Relaxed structures: P42/mnm MgF2(100) on P212121 KAs(001)

6 cells of MgF2(100) on 2 of KAs(001), with [001] along [110]; the film is strained by +2.9% and −0.9% in the plane and −0.9% along its normal. The learned potential PET-MAD placed the film on the substrate, for up to three pairs of terminations. DFT then relaxed up to 6 Å on each side of the interface, with the rest of the substrate held and the rest of the film rigid, and the same atoms of each slab alone.

The interface (32 As, 96 F, 32 K and 48 Mg atoms), relaxed in r2SCAN+rVV10:
208
Lattice="6.4013 6.6334 0 -6.4013 6.6334 0 0 0 56" pbc="T T F"
K -2.206 2.47 7.12
K -2.206 9.103 7.12
As 1.051 2.151 8.2
As 1.051 8.785 8.2
K -0.416 5.923 8.596
K -0.416 12.556 8.596
As -3.738 7.055 9.044
As 2.663 7.055 9.044
As -0.565 2.9 9.915
As -0.565 9.533 9.915
K -3.788 4.042 10.429
K 2.613 4.042 10.429
As -2.114 7.803 10.792
As 4.288 7.802 10.792
K -5.294 7.62 11.952
K 1.107 7.62 11.952
K -1.087 4.332 12.799
K -1.087 10.965 12.799
As -4.292 4.491 13.961
As 2.109 4.491 13.961
K -2.58 7.353 14.315
K 3.821 7.353 14.315
As -5.807 6.214 14.899
As 0.594 6.214 14.899
As -2.607 3.736 15.653
As -2.607 10.369 15.653
K 0.62 2.598 16.237
K 0.62 9.231 16.237
As -1.091 5.459 16.591
As -1.092 12.092 16.591
K -4.287 5.618 17.753
K 2.114 5.618 17.753
K -2.114 2.302 18.574
K -2.114 8.935 18.574
As 1.092 2.142 19.737
As 1.091 8.776 19.737
K -0.62 5.914 20.091
K -0.62 12.548 20.091
As -3.795 7.053 20.674
As 2.607 7.053 20.674
As -0.594 2.897 21.429
As -0.594 9.531 21.429
K -3.821 4.036 22.012
K 2.581 4.036 22.012
As -2.109 7.808 22.366
As 4.292 7.808 22.366
K -5.315 7.648 23.529
K 1.087 7.648 23.529
K -1.104 4.114 24.466
K -1.104 10.699 24.48
As 2.111 4.32 25.609
As 2.181 10.859 25.702
K 3.822 7.25 25.837
K -2.62 7.205 25.921
As 0.546 6.087 26.426
As 0.589 12.64 26.419
As -2.683 10.21 27.36
As -2.558 3.539 27.454
K 0.519 2.466 28.024
K 0.347 9.032 28.113
As -1.088 11.975 28.134
As -1.025 5.396 28.231
K 2.333 6.025 29.032
K -4.275 5.572 29.133
F 0.965 2.032 30.694
F -0.036 7.755 30.685
F 1.886 9.976 30.873
F 2.818 4.539 30.993
F -2.662 5.691 31.084
F 4.881 6.861 31.071
Mg -0.857 6.193 31.548
Mg 4.506 5.095 31.735
Mg 0.162 0.691 31.833
Mg 2.353 2.852 31.786
Mg -2.96 3.949 31.843
Mg 1.301 8.419 31.867
F -1.126 4.311 32.522
F -2.204 9.825 32.538
F -0.058 12.068 32.549
F 0.973 6.54 32.575
F 3.106 8.742 32.643
F -4.402 7.655 32.654
F -1.692 7.151 33.144
F 1.452 3.783 33.236
F 0.388 9.367 33.25
F -0.659 1.648 33.274
F -3.866 4.865 33.302
F 3.627 5.983 33.278
Mg -3.438 6.681 34.05
Mg -0.289 3.417 34.101
Mg 1.857 5.585 34.061
Mg 3.999 7.785 34.099
Mg -1.351 8.903 34.071
Mg 0.777 11.143 34.107
F -3.065 8.458 34.949
F -0.959 10.689 34.948
F -2.019 2.952 34.959
F 0.129 5.165 34.957
F -5.2 6.271 34.958
F 2.256 7.361 34.955
F 0.657 2.399 35.512
F 2.792 4.593 35.499
F -2.521 5.703 35.489
F 4.939 6.807 35.508
F -0.404 7.914 35.493
F 1.716 10.128 35.517
Mg 0.251 0.625 36.382
Mg 2.385 2.836 36.382
Mg -2.949 3.942 36.382
Mg 4.519 5.048 36.382
Mg -0.816 6.153 36.382
Mg 1.318 8.364 36.382
F -1.239 4.405 37.273
F 0.894 6.616 37.273
F -4.44 7.721 37.273
F 3.028 8.827 37.273
F -2.306 9.932 37.273
F -0.172 12.144 37.273
F -0.709 1.64 37.763
F 1.425 3.851 37.763
F -3.909 4.957 37.763
F 3.559 6.062 37.763
F -1.776 7.168 37.763
F 0.358 9.379 37.763
Mg -0.283 3.388 38.654
Mg 1.85 5.599 38.654
Mg -3.484 6.705 38.654
Mg 3.984 7.81 38.654
Mg -1.35 8.916 38.654
Mg 0.783 11.127 38.654
F -1.993 2.926 39.545
F 0.14 5.137 39.545
F -5.194 6.243 39.545
F 2.274 7.348 39.545
F -3.06 8.454 39.545
F -0.927 10.665 39.545
F 0.677 2.373 40.035
F 2.81 4.585 40.035
F -2.524 5.69 40.035
F 4.944 6.796 40.035
F -0.39 7.901 40.035
F 1.743 10.112 40.035
Mg 0.251 0.625 40.928
Mg 2.385 2.836 40.928
Mg -2.949 3.942 40.928
Mg 4.519 5.048 40.928
Mg -0.816 6.153 40.928
Mg 1.318 8.364 40.928
F -1.239 4.405 41.818
F 0.894 6.616 41.818
F -4.44 7.721 41.818
F 3.028 8.827 41.818
F -2.306 9.932 41.818
F -0.172 12.144 41.818
F -0.709 1.64 42.309
F 1.425 3.851 42.309
F -3.909 4.957 42.309
F 3.559 6.062 42.309
F -1.776 7.168 42.309
F 0.358 9.379 42.309
Mg -0.283 3.388 43.2
Mg 1.85 5.599 43.2
Mg -3.484 6.705 43.2
Mg 3.984 7.81 43.2
Mg -1.35 8.916 43.2
Mg 0.783 11.127 43.2
F -2 2.936 44.09
F 0.134 5.147 44.09
F -5.201 6.252 44.09
F 2.267 7.358 44.09
F -3.067 8.463 44.09
F -0.933 10.675 44.09
F 0.663 2.386 44.608
F 2.796 4.597 44.608
F -2.538 5.703 44.608
F 4.93 6.809 44.608
F -0.404 7.914 44.608
F 1.73 10.125 44.608
Mg 0.252 0.625 45.49
Mg 2.385 2.837 45.49
Mg -2.949 3.942 45.49
Mg 4.519 5.048 45.49
Mg -0.815 6.153 45.49
Mg 1.318 8.364 45.49
F -1.213 4.379 46.363
F 0.921 6.59 46.363
F -4.413 7.696 46.363
F 3.055 8.801 46.363
F -2.28 9.907 46.363
F -0.146 12.118 46.363
F -0.64 1.565 46.966
F 1.494 3.777 46.966
F -3.84 4.882 46.966
F 3.628 5.988 46.966
F -1.707 7.093 46.966
F 0.427 9.305 46.966
Mg -0.33 3.43 47.811
Mg 1.804 5.642 47.811
Mg -3.53 6.747 47.811
Mg 3.938 7.853 47.811
Mg -1.397 8.958 47.811
Mg 0.737 11.169 47.811
F -1.82 2.739 48.781
F 0.314 4.95 48.781
F -5.021 6.056 48.781
F 2.447 7.161 48.781
F -2.887 8.267 48.781
F -0.753 10.478 48.781

The strained slab of P42/mnm MgF2(100) alone (96 F and 48 Mg atoms), relaxed in r2SCAN+rVV10:
144
Lattice="6.4013 6.6334 0 -6.4013 6.6334 0 0 0 32" pbc="T T F"
F 0.832 2.19 7.03
F 2.965 4.402 7.031
F -2.37 5.507 7.031
F 5.098 6.613 7.031
F -0.235 7.718 7.031
F 1.899 9.929 7.031
Mg 0.199 0.66 7.98
Mg 2.333 2.871 7.98
Mg -3.002 3.977 7.981
Mg 4.467 5.083 7.981
Mg -0.867 6.188 7.981
Mg 1.266 8.399 7.981
F -1.177 4.321 8.825
F 0.957 6.532 8.825
F -4.377 7.637 8.825
F 3.091 8.743 8.825
F -2.244 9.848 8.825
F -0.11 12.059 8.825
F -0.683 1.605 9.43
F 1.451 3.816 9.431
F -3.884 4.922 9.431
F 3.584 6.027 9.431
F -1.75 7.133 9.43
F 0.383 9.344 9.431
Mg -0.286 3.379 10.296
Mg 1.848 5.59 10.296
Mg -3.487 6.696 10.296
Mg 3.982 7.801 10.296
Mg -1.353 8.907 10.296
Mg 0.781 11.118 10.296
F -2.009 2.93 11.18
F 0.125 5.141 11.18
F -5.21 6.247 11.18
F 2.259 7.352 11.18
F -3.076 8.458 11.18
F -0.942 10.669 11.18
F 0.661 2.375 11.704
F 2.795 4.586 11.704
F -2.539 5.692 11.704
F 4.929 6.797 11.704
F -0.405 7.903 11.704
F 1.728 10.114 11.704
Mg 0.245 0.617 12.592
Mg 2.378 2.828 12.592
Mg -2.956 3.934 12.592
Mg 4.512 5.039 12.592
Mg -0.822 6.145 12.592
Mg 1.311 8.356 12.592
F -1.246 4.396 13.482
F 0.888 6.607 13.482
F -4.447 7.713 13.482
F 3.021 8.819 13.482
F -2.313 9.924 13.482
F -0.179 12.135 13.482
F -0.715 1.631 13.972
F 1.418 3.842 13.972
F -3.916 4.948 13.972
F 3.552 6.054 13.972
F -1.782 7.159 13.972
F 0.351 9.37 13.972
Mg -0.29 3.38 14.864
Mg 1.843 5.591 14.864
Mg -3.491 6.696 14.864
Mg 3.977 7.802 14.864
Mg -1.357 8.907 14.864
Mg 0.777 11.118 14.864
F -2 2.918 15.755
F 0.134 5.129 15.755
F -5.201 6.234 15.755
F 2.267 7.34 15.755
F -3.067 8.446 15.755
F -0.933 10.657 15.755
F 0.67 2.365 16.244
F 2.803 4.576 16.244
F -2.531 5.682 16.244
F 4.937 6.787 16.244
F -0.397 7.893 16.244
F 1.737 10.104 16.244
Mg 0.245 0.617 17.137
Mg 2.378 2.828 17.137
Mg -2.956 3.934 17.137
Mg 4.512 5.039 17.137
Mg -0.822 6.145 17.137
Mg 1.311 8.356 17.137
F -1.246 4.396 18.027
F 0.888 6.607 18.027
F -4.447 7.713 18.027
F 3.021 8.819 18.027
F -2.313 9.924 18.027
F -0.179 12.135 18.027
F -0.715 1.631 18.518
F 1.418 3.842 18.518
F -3.916 4.948 18.518
F 3.552 6.054 18.518
F -1.782 7.159 18.518
F 0.351 9.37 18.518
Mg -0.29 3.38 19.409
Mg 1.843 5.591 19.409
Mg -3.491 6.696 19.409
Mg 3.977 7.802 19.409
Mg -1.357 8.907 19.409
Mg 0.777 11.118 19.409
F -2.007 2.927 20.299
F 0.127 5.138 20.299
F -5.208 6.244 20.299
F 2.261 7.349 20.299
F -3.074 8.455 20.299
F -0.94 10.666 20.299
F 0.656 2.378 20.818
F 2.79 4.589 20.818
F -2.545 5.695 20.818
F 4.923 6.8 20.818
F -0.411 7.906 20.818
F 1.723 10.117 20.818
Mg 0.245 0.617 21.7
Mg 2.378 2.828 21.7
Mg -2.956 3.934 21.7
Mg 4.512 5.039 21.7
Mg -0.822 6.145 21.7
Mg 1.311 8.356 21.7
F -1.22 4.371 22.572
F 0.914 6.582 22.572
F -4.42 7.688 22.572
F 3.048 8.793 22.572
F -2.286 9.899 22.572
F -0.153 12.11 22.572
F -0.646 1.557 23.175
F 1.487 3.768 23.175
F -3.847 4.874 23.175
F 3.621 5.979 23.175
F -1.713 7.085 23.175
F 0.42 9.296 23.175
Mg -0.337 3.422 24.02
Mg 1.797 5.633 24.02
Mg -3.537 6.739 24.02
Mg 3.931 7.844 24.02
Mg -1.403 8.95 24.02
Mg 0.73 11.161 24.02
F -1.827 2.731 24.99
F 0.307 4.942 24.99
F -5.028 6.047 24.99
F 2.44 7.153 24.99
F -2.894 8.258 24.99
F -0.76 10.47 24.99
